Relaxed crystal structures

VSb2Se7 (C2/m), relaxed in r2SCAN+rVV10:
{"group": "C2/m", "cell": {"a": 6.852, "b": 3.713, "c": 18.886, "beta": 90.94}, "sites": [["V", "2a", 0, 0, 0], ["Sb", "4i", 0.073, 0, 0.3025], ["Se", "2d", 0, 0.5, 0.5], ["Se", "4i", 0.2618, 0, 0.6017], ["Se", "4i", 0.3285, 0, 0.9301], ["Se", "4i", 0.3767, 0, 0.2152]]}

VSb2Se7 (P-1), relaxed in r2SCAN+rVV10:
{"group": "P-1", "cell": {"a": 9.29, "b": 3.909, "c": 14.608, "alpha": 88.41, "beta": 86.4, "gamma": 91.19}, "sites": [["V", "2i", 0.125, 0.2475, 0.0331], ["Sb", "2i", 0.4457, 0.7486, 0.1318], ["Sb", "2i", 0.0029, 0.7497, 0.3823], ["Se", "2i", 0.9863, 0.7359, 0.1108], ["Se", "2i", 0.3151, 0.7579, 0.9785], ["Se", "2i", 0.2642, 0.2293, 0.1909], ["Se", "2i", 0.8312, 0.2518, 0.296], ["Se", "2i", 0.5773, 0.1738, 0.3131], ["Se", "2i", 0.5001, 0.8071, 0.4354], ["Se", "2i", 0.8329, 0.7419, 0.529]]}

VSb2Se7 (C2/m), relaxed in r2SCAN+rVV10:
{"group": "C2/m", "cell": {"a": 43.965, "b": 3.996, "c": 5.933, "beta": 88.19}, "sites": [["V", "4i", 0.2504, 0, 0.2029], ["Sb", "4i", 0.3884, 0.5, 0.0698], ["Sb", "4i", 0.4552, 0, 0.3571], ["Se", "4i", 0.2847, 0.5, 0.0973], ["Se", "4i", 0.2771, 0, 0.5933], ["Se", "4i", 0.332, 0, 0.5891], ["Se", "4i", 0.3461, 0, 0.2051], ["Se", "4i", 0.41, 0.5, 0.4705], ["Se", "4i", 0.4337, 0, 0.9589], ["Se", "4i", 0.4986, 0.5, 0.2001]]}

VSb2Se7 (P-1), relaxed in r2SCAN+rVV10:
{"group": "P-1", "cell": {"a": 12.916, "b": 6.989, "c": 25, "alpha": 86.5, "beta": 99.29, "gamma": 88.53}, "sites": [["V", "2i", 0.8122, 0.1993, 0.3896], ["V", "2i", 0.0633, 0.1978, 0.3906], ["V", "2i", 0.3122, 0.2026, 0.3917], ["V", "2i", 0.5629, 0.203, 0.391], ["Sb", "2i", 0.3238, 0.0039, -0.0035], ["Sb", "2i", 0.1739, 0.5086, 0.9962], ["Sb", "2i", 0.0636, 0.65, 0.1491], ["Sb", "2i", 0.3991, 0.6426, 0.1425], ["Sb", "2i", 0.7087, 0.6824, 0.1468], ["Sb", "2i", 0.2037, 0.1446, 0.1454], ["Sb", "2i", 0.5367, 0.1408, 0.15], ["Sb", "2i", 0.8946, 0.1909, 0.1504], ["Se", "2i", 0.021, 0.29, 0.0796], ["Se", "2i", 0.3412, 0.3215, 0.0532], ["Se", "2i", 0.7225, 0.3366, 0.0774], ["Se", "2i", 0.1944, 0.8291, 0.0541], ["Se", "2i", 0.5304, 0.7838, 0.0762], ["Se", "2i", 0.8315, 0.8352, 0.0767], ["Se", "2i", 0.096, -0.0476, 0.2111], ["Se", "2i", 0.409, -0.0596, 0.2045], ["Se", "2i", 0.7096, -0.0044, 0.2064], ["Se", "2i", 0.2251, 0.4499, 0.2059], ["Se", "2i", 0.5478, 0.4455, 0.2106], ["Se", "2i", 0.9257, 0.5149, 0.2066], ["Se", "2i", 0.9396, 0.4733, 0.4092], ["Se", "2i", 0.9619, 0.2141, 0.4719], ["Se", "2i", 0.9348, 0.9222, 0.3709], ["Se", "2i", 0.9152, 0.1833, 0.3084], ["Se", "2i", 0.4401, 0.4787, 0.4113], ["Se", "2i", 0.4628, 0.2172, 0.4732], ["Se", "2i", 0.4351, 0.9299, 0.3704], ["Se", "2i", 0.4116, 0.1981, 0.3106], ["Se", "2i", 0.1696, 0.452, 0.3459], ["Se", "2i", 0.198, 0.42, 0.4395], ["Se", "2i", 0.2064, 0.9477, 0.4367], ["Se", "2i", 0.1774, -0.0216, 0.3432], ["Se", "2i", 0.6694, 0.4554, 0.3461], ["Se", "2i", 0.7012, 0.4174, 0.4396], ["Se", "2i", 0.7038, 0.9463, 0.4339], ["Se", "2i", 0.6746, -0.0157, 0.3404]]}

VSb2Se7 (P-1), relaxed in r2SCAN+rVV10:
{"group": "P-1", "cell": {"a": 6.704, "b": 6.966, "c": 38.94, "alpha": 89.94, "beta": 89.62, "gamma": 118.78}, "sites": [["V", "2i", 0.2478, 0.0006, 0.4999], ["V", "2i", 0.2204, 0.393, 0.3392], ["V", "2i", 0.7142, 0.3934, 0.339], ["Sb", "2i", -0.0121, 0.0025, 0.077], ["Sb", "2i", 0.3205, 0.6619, 0.0769], ["Sb", "2i", 0.6484, 0.3282, 0.0773], ["Sb", "2i", 0.2897, -0.0111, 0.1753], ["Sb", "2i", 0.6312, 0.6645, 0.1753], ["Sb", "2i", -0.0394, 0.3305, 0.1748], ["Se", "2i", 0.3277, 0.0032, 0.0367], ["Se", "2i", 0.655, 0.6637, 0.0369], ["Se", "2i", -0.0067, 0.3297, 0.0365], ["Se", "2i", 0.6412, -0.0021, 0.126], ["Se", "2i", -0.0282, 0.6613, 0.1276], ["Se", "2i", 0.3081, 0.3294, 0.1245], ["Se", "2i", -0.0481, -0.0144, 0.2158], ["Se", "2i", 0.287, 0.6643, 0.2161], ["Se", "2i", 0.6273, 0.3305, 0.2143], ["Se", "2i", 0.6602, 0.323, 0.5083], ["Se", "2i", 0.5278, 0.0572, 0.5504], ["Se", "2i", 0.0911, 0.1881, 0.5421], ["Se", "2i", 0.9058, 0.8088, 0.5413], ["Se", "2i", 0.1276, 0.7167, 0.347], ["Se", "2i", 0.8058, 0.0701, 0.3313], ["Se", "2i", -0.0036, 0.4529, 0.3893], ["Se", "2i", 0.9416, 0.3348, 0.2891], ["Se", "2i", 0.56, 0.584, 0.3809], ["Se", "2i", 0.3746, 0.2046, 0.3808], ["Se", "2i", 0.5622, 0.5796, 0.2968], ["Se", "2i", 0.371, 0.2, 0.2976]]}

VSb2Se7 (P-1), relaxed in r2SCAN+rVV10:
{"group": "P-1", "cell": {"a": 6.407, "b": 7.19, "c": 12.815, "alpha": 88.77, "beta": 89.69, "gamma": 79.88}, "sites": [["V", "2i", 0.2514, 0.4998, 0.5008], ["Sb", "2i", 0.8855, 0.6619, 0.1498], ["Sb", "2i", 0.2961, 0.8085, 0.9535], ["Se", "2i", 0.8933, 0.7627, 0.9508], ["Se", "2i", 0.5517, 0.5024, 0.1484], ["Se", "2i", 0.6975, -0.0084, 0.2155], ["Se", "2i", 0.9441, 0.778, 0.4755], ["Se", "2i", -0.0329, 0.637, 0.6392], ["Se", "2i", 0.4456, 0.7688, 0.5481], ["Se", "2i", 0.5366, 0.3195, 0.6243]]}

Sb2Se3 (P-1), no spin, relaxed in r2SCAN+rVV10:
{"group": "P-1", "cell": {"a": 5.97, "b": 7.085, "c": 7.749, "alpha": 102.04, "beta": 98.87, "gamma": 80.77}, "sites": [["Sb", "2i", 0.9477, 0.7437, 0.2356], ["Sb", "2i", 0.6492, 0.253, 0.1046], ["Se", "2i", 0.2112, 0.2337, 0.0987], ["Se", "2i", 0.6127, 0.5955, 0.3102], ["Se", "2i", 0.7528, 0.0874, 0.3776]]}

VSb2Se7 (P-1), relaxed in r2SCAN+rVV10:
{"group": "P-1", "cell": {"a": 6.568, "b": 7.153, "c": 22.201, "alpha": 89.95, "beta": 91.4, "gamma": 90.13}, "sites": [["V", "2i", 0.2244, 0.1288, 0.1763], ["V", "2i", 0.2552, 0.2929, 0.6098], ["Sb", "2i", 0.2363, 0.8476, 0.3192], ["Sb", "2i", 0.2472, 0.5682, 0.464], ["Sb", "2i", 0.2724, 0.0126, 0.7537], ["Sb", "2i", 0.2793, 0.7326, 0.9017], ["Se", "2i", 0.0533, 0.8874, 0.4273], ["Se", "2i", 0.062, 0.4497, 0.1512], ["Se", "2i", 0.0822, 0.1801, 0.2767], ["Se", "2i", 0.0955, 0.0398, 0.8664], ["Se", "2i", 0.1016, 0.6018, 0.5771], ["Se", "2i", 0.1131, 0.3418, 0.7123], ["Se", "2i", 0.1988, 0.2574, 0.0062], ["Se", "2i", 0.2338, 0.533, 0.0616], ["Se", "2i", 0.3713, 0.0432, 0.0725], ["Se", "2i", 0.3838, 0.8176, 0.205], ["Se", "2i", 0.4081, 0.2426, 0.505], ["Se", "2i", 0.419, 0.9788, 0.641], ["Se", "2i", 0.4251, 0.5284, 0.3551], ["Se", "2i", 0.4495, 0.6856, 0.7971]]}

SbSe2 (P-3m1), no spin, relaxed in r2SCAN+rVV10:
{"group": "P-3m1", "cell": {"a": 3.845, "c": 6.219}, "sites": [["Sb", "1a", 0, 0, 0], ["Se", "2d", "1/3", "2/3", 0.2679]]}

VSb2Se6 (P-31m), relaxed in r2SCAN+rVV10:
{"group": "P-31m", "cell": {"a": 6.55, "c": 6.085}, "sites": [["V", "1a", 0, 0, 0], ["Sb", "2c", "1/3", "2/3", 0], ["Se", "6k", 0.3123, 0, 0.2494]]}

VSb2Se7 (P-1), relaxed in HSE06+D3:
{"group": "P-1", "cell": {"a": 6.28, "b": 7.043, "c": 12.392, "alpha": 87.56, "beta": 90.36, "gamma": 79.15}, "sites": [["V", "2i", 0.2502, 0.4991, 0.5018], ["Sb", "2i", 0.895, 0.6509, 0.1541], ["Sb", "2i", 0.2997, 0.8121, 0.9531], ["Se", "2i", 0.8916, 0.767, 0.9502], ["Se", "2i", 0.5488, 0.501, 0.15], ["Se", "2i", 0.7181, -0.0153, 0.2241], ["Se", "2i", 0.94, 0.7844, 0.4691], ["Se", "2i", -0.0364, 0.6439, 0.6404], ["Se", "2i", 0.4427, 0.7717, 0.5466], ["Se", "2i", 0.5466, 0.3169, 0.6295]]}
